Relaxed crystal structures

Li2FeBr4 (Cmmm), relaxed in r2SCAN:
{"group": "Cmmm", "cell": {"a": 7.779, "b": 10.91, "c": 3.827}, "sites": [["Li", "4e", 0.25, 0.25, 0], ["Fe", "2c", 0.5, 0, 0.5], ["Br", "4g", 0.265, 0, 0], ["Br", "4j", 0, 0.2593, 0.5]]}

Li3Fe5O8 (P1), relaxed in r2SCAN:
{"group": "P1", "cell": {"a": 5.572, "b": 6.192, "c": 5.104, "alpha": 90.05, "beta": 87.11, "gamma": 89.01}, "sites": [["Fe", "1a", 0.0835, 0.1265, 0], ["Fe", "1a", 0.9189, 0.8787, 0.5463], ["Fe", "1a", 0.5902, 0.3898, 0.0632], ["Fe", "1a", 0.3876, 0.6552, 0.5757], ["Fe", "1a", 0.3828, 0.1132, 0.5736], ["Li", "1a", 0.5909, 0.8791, 1.0557], ["Li", "1a", 0.9034, 0.3812, 0.5377], ["Li", "1a", 0.0809, 0.6259, 1.0526], ["O", "1a", 0.4341, 0.1448, 0.9421], ["O", "1a", 0.6028, 0.8798, 0.4386], ["O", "1a", 0.9075, 0.3758, 0.9305], ["O", "1a", 0.0867, 0.6323, 0.4337], ["O", "1a", 0.085, 0.1181, 0.3958], ["O", "1a", 0.9171, 0.8808, 0.9131], ["O", "1a", 0.5608, 0.3827, 0.4301], ["O", "1a", 0.4229, 0.6272, 0.9343]]}

Li5Fe4O8 (P1), relaxed in r2SCAN:
{"group": "P1", "cell": {"a": 5.457, "b": 6.374, "c": 5.136, "alpha": 91.18, "beta": 90.52, "gamma": 89.26}, "sites": [["Fe", "1a", 0.078, 0.12, 0.005], ["Fe", "1a", 0.9675, 0.8811, 0.4774], ["Fe", "1a", 0.6456, 0.3465, -0.0298], ["Fe", "1a", 0.4686, 0.6377, 0.4542], ["Li", "1a", 0.4767, 0.1059, 0.4445], ["Li", "1a", 0.609, 0.8697, 0.9468], ["Li", "1a", 0.9209, 0.3907, 0.4531], ["Li", "1a", 0.122, 0.6323, 0.9697], ["Li", "1a", 0.2636, 0.3462, 0.6682], ["O", "1a", 0.4353, 0.1344, 0.843], ["O", "1a", 0.6482, 0.8624, 0.3425], ["O", "1a", 0.9678, 0.3803, 0.8354], ["O", "1a", 0.137, 0.6397, 0.359], ["O", "1a", 0.1179, 0.1301, 0.3682], ["O", "1a", 0.9563, 0.8813, 0.8377], ["O", "1a", 0.5974, 0.3815, 0.3314], ["O", "1a", 0.4656, 0.5917, 0.8127]]}

Li2Fe5S8 (P1), relaxed in r2SCAN:
{"group": "P1", "cell": {"a": 6.47, "b": 7.668, "c": 6.183, "alpha": 89.63, "beta": 89.79, "gamma": 89.61}, "sites": [["Fe", "1a", 0.0835, 0.1265, 0], ["Fe", "1a", 0.9369, 0.8767, 0.5075], ["Fe", "1a", 0.5897, 0.3707, 0.005], ["Fe", "1a", 0.4227, 0.6213, 0.5076], ["Fe", "1a", 0.4169, 0.1245, 0.4927], ["Li", "1a", 0.5941, 0.8758, 0.9985], ["Li", "1a", 0.0905, 0.6126, 1.0099], ["S", "1a", 0.416, 0.1386, 0.8701], ["S", "1a", 0.6, 0.8715, 0.3973], ["S", "1a", 0.9093, 0.3559, 0.8881], ["S", "1a", 0.099, 0.6369, 0.4046], ["S", "1a", 0.0838, 0.116, 0.3692], ["S", "1a", 0.9452, 0.8843, 0.8694], ["S", "1a", 0.5712, 0.375, 0.3663], ["S", "1a", 0.4405, 0.6103, 0.8683]]}

Li5Fe2N4 (C2), relaxed in r2SCAN:
{"group": "C2", "cell": {"a": 6.895, "b": 9.193, "c": 4.682, "beta": 135.91}, "sites": [["Fe", "2a", 0, 0.5, 0], ["Fe", "2b", 0, 0.7426, 0.5], ["Li", "2a", 0, -0.0013, 0], ["Li", "2b", 0, 0.308, 0.5], ["Li", "2b", 0, 0.0232, 0.5], ["Li", "2a", 0, 0.2349, 0], ["Li", "2a", 0, 0.7613, 0], ["N", "4c", 0.2832, 0.1311, 0.0332], ["N", "4c", 0.2318, 0.8726, 0.5383]]}

Li3FeN2 (Ibam), relaxed in HSE06:
{"group": "Ibam", "cell": {"a": 4.838, "b": 9.59, "c": 4.819}, "sites": [["Fe", "4a", 0, 0, 0.25], ["Li", "4b", 0.5, 0, 0.25], ["Li", "8g", 0, 0.2603, 0.25], ["N", "8j", 0.2249, 0.1145, 0]]}

Li2Fe5S8 (P2), relaxed in r2SCAN:
{"group": "P2", "cell": {"a": 5.404, "b": 10.347, "c": 5.392, "beta": 90.35}, "sites": [["Fe", "1a", 0, 0.0022, 0], ["Fe", "1d", 0.5, 0, 0.5], ["Fe", "1b", 0, 0.2453, 0.5], ["Fe", "1a", 0, 0.4879, 0], ["Fe", "1c", 0.5, 0.7426, 0], ["Li", "1d", 0.5, 0.4832, 0.5], ["Li", "1b", 0, 0.7405, 0.5], ["S", "2e", 0.2531, 0.1199, 0.2629], ["S", "2e", 0.2207, 0.3623, 0.7575], ["S", "2e", 0.2531, 0.6179, 0.2233], ["S", "2e", 0.2635, 0.8772, 0.756]]}

Li2Fe5S8 (P2), relaxed in r2SCAN:
{"group": "P2", "cell": {"a": 5.519, "b": 10.433, "c": 5.501, "beta": 92.12}, "sites": [["Fe", "1a", 0, 0.0115, 0], ["Fe", "1b", 0, 1, 0.5], ["Fe", "1c", 0.5, 0.4827, 0], ["Fe", "1d", 0.5, 0.4813, 0.5], ["Fe", "1b", 0, 0.2528, 0.5], ["Li", "1a", 0, 0.7304, 0], ["Li", "1d", 0.5, 0.7739, 0.5], ["S", "2e", 0.2263, 0.128, 0.26], ["S", "2e", 0.2259, 0.8861, 0.7684], ["S", "2e", 0.7157, 0.6032, 0.7534], ["S", "2e", 0.2681, 0.3653, 0.7494]]}

LiFeF4 (C2), relaxed in r2SCAN:
{"group": "C2", "cell": {"a": 10.167, "b": 8.502, "c": 4.916, "beta": 118.6}, "sites": [["Fe", "2a", 0, 0.3333, 0], ["Fe", "4c", 0.2454, -0.006, 0.2331], ["Li", "2a", 0, 0.6841, 0], ["Li", "2b", 0, 0.8185, 0.5], ["Li", "2b", 0, 0.1368, 0.5], ["F", "4c", 0.1204, 0.164, 0.2773], ["F", "4c", 0.124, -0.0097, 0.8003], ["F", "4c", 0.1296, 0.8373, 0.2909], ["F", "4c", 0.3775, 0.9888, 0.7051], ["F", "4c", 0.3804, 0.8272, 0.2091], ["F", "4c", 0.3754, 0.1479, 0.2163]]}
